Relaxed surfaces of GaFe3 (Pm-3m)

Miller indices refer to the conventional cell with roughly a = 3.7 Å. A slab's termination, or an adsorbate's site, needn't be the most stable one. Unless it was free, the lattice is the bulk crystal's, which may come from another functional.

A (111) slab (15 Fe and 5 Ga atoms, net moment 38.3 μB), relaxed in r2SCAN:
20
Lattice="5.1499 0 0 2.5749 4.4599 0 0 0 22.5497" pbc="T T F"
Ga 5.15 2.973 6.793
Fe 1.261 0.728 7.128
Fe 3.889 0.728 7.128
Fe 2.575 3.004 7.128
Ga 2.575 1.487 9.192
Fe 5.15 1.497 9.155
Fe 3.872 3.711 9.155
Fe 6.428 3.711 9.155
Ga 0 0 11.275
Fe 2.575 0 11.275
Fe 1.287 2.23 11.275
Fe 3.862 2.23 11.275
Fe 1.297 0.749 13.394
Fe 3.853 0.749 13.394
Fe 2.575 2.963 13.394
Ga 5.15 2.973 13.357
Fe 5.15 1.456 15.421
Fe 3.836 3.732 15.421
Fe 6.464 3.732 15.421
Ga 2.575 1.487 15.756

A (100) slab (9 Fe and 3 Ga atoms, net moment 23.1 μB), relaxed in r2SCAN with the first 4 atoms held:
12
Lattice="3.6415 0 0 0 3.6415 0 0 0 23.2438" pbc="T T F"
Ga 0 0 10.712
Fe 1.821 1.821 10.712
Fe 1.821 0 12.532
Fe 0 1.821 12.532
Ga 0 0 6.975
Fe 1.821 1.821 7.134
Fe 1.821 0 8.889
Fe 0 1.821 8.889
Ga 0 0 14.343
Fe 1.821 1.821 14.35
Fe 1.821 0 16.157
Fe 0 1.821 16.157

A (110) slab (24 Fe and 8 Ga atoms, net moment 61.9 μB), relaxed in r2SCAN:
32
Lattice="5.1499 0 0 0 7.283 0 0 0 24.4398" pbc="T T F"
Fe 1.29 5.462 7.257
Fe 3.86 5.462 7.257
Ga 0 0.156 8.181
Ga 0 3.486 8.181
Fe 2.575 0.041 8.416
Fe 2.575 3.6 8.416
Fe 1.272 1.821 9.625
Fe 3.878 1.821 9.625
Fe 1.282 5.462 9.654
Fe 3.868 5.462 9.654
Fe 0 0.012 10.89
Ga 2.575 0.011 10.95
Fe 0 3.629 10.89
Ga 2.575 3.631 10.95
Fe 1.286 1.821 12.225
Fe 3.864 1.821 12.225
Fe 1.289 5.462 12.215
Fe 3.861 5.462 12.215
Ga 0 3.652 13.49
Fe 2.575 3.654 13.55
Ga 0 7.272 13.49
Fe 2.575 7.271 13.55
Fe 1.293 1.821 14.786
Fe 3.857 1.821 14.786
Fe 1.303 5.462 14.815
Fe 3.847 5.462 14.815
Fe 0 3.683 16.024
Fe 0 7.242 16.024
Ga 2.575 3.797 16.259
Ga 2.575 7.127 16.259
Fe 1.285 1.821 17.183
Fe 3.865 1.821 17.183

A (221) slab (54 Fe and 18 Ga atoms, net moment 138.7 μB), relaxed in r2SCAN:
72
Lattice="5.1499 0 0 0 15.4496 0 0 0 25.0645" pbc="T T F"
Ga 2.575 14.577 7.077
Fe 0 14.637 7.207
Fe 1.278 4.601 7.741
Fe 3.872 4.601 7.741
Fe 1.307 12.531 7.839
Fe 3.843 12.531 7.839
Ga 2.575 2.441 7.999
Ga 0 10.306 8.011
Fe 0 2.489 8.276
Fe 2.575 10.409 8.368
Fe 1.308 0.426 8.888
Fe 3.842 0.426 8.888
Fe 1.254 8.178 8.859
Fe 3.896 8.178 8.859
Ga 2.575 6.053 9.315
Fe 0 6.01 9.404
Ga 0 13.796 9.627
Fe 2.575 13.793 9.633
Fe 1.297 3.819 10.032
Fe 3.853 3.819 10.032
Fe 1.279 11.62 10.147
Fe 3.871 11.62 10.147
Fe 0 9.462 10.635
Ga 0 1.699 10.724
Fe 2.575 1.704 10.691
Ga 2.575 9.451 10.697
Fe 1.291 7.274 11.22
Fe 3.859 7.274 11.22
Fe 1.288 15.056 11.429
Fe 3.861 15.056 11.429
Ga 0 5.115 11.842
Fe 2.575 5.12 11.828
Fe 0 12.907 11.998
Ga 2.575 12.889 12.018
Fe 1.287 3.004 12.532
Fe 3.862 3.004 12.532
Fe 1.287 10.729 12.532
Fe 3.862 10.729 12.532
Ga 0 8.569 13.047
Fe 2.575 8.55 13.067
Fe 0 0.888 13.236
Ga 2.575 0.893 13.223
Fe 1.287 6.402 13.636
Fe 3.863 6.402 13.636
Fe 1.284 14.184 13.845
Fe 3.866 14.184 13.845
Ga 2.575 4.309 14.34
Fe 0 4.304 14.374
Ga 0 12.006 14.367
Fe 2.575 11.996 14.43
Fe 1.296 9.838 14.918
Fe 3.854 9.838 14.918
Fe 1.278 2.189 15.033
Fe 3.872 2.189 15.033
Fe 0 7.665 15.432
Ga 2.575 7.662 15.437
Ga 0 15.405 15.75
Fe 2.575 15.448 15.661
Fe 1.267 5.582 16.177
Fe 3.883 5.582 16.177
Fe 1.321 13.279 16.205
Fe 3.829 13.279 16.205
Fe 0 11.049 16.697
Fe 2.575 3.519 16.789
Ga 0 3.568 17.066
Ga 2.575 11.152 17.054
Fe 1.268 8.926 17.225
Fe 3.882 8.926 17.225
Fe 1.297 1.407 17.324
Fe 3.853 1.407 17.324
Fe 2.575 6.821 17.858
Ga 0 6.881 17.988
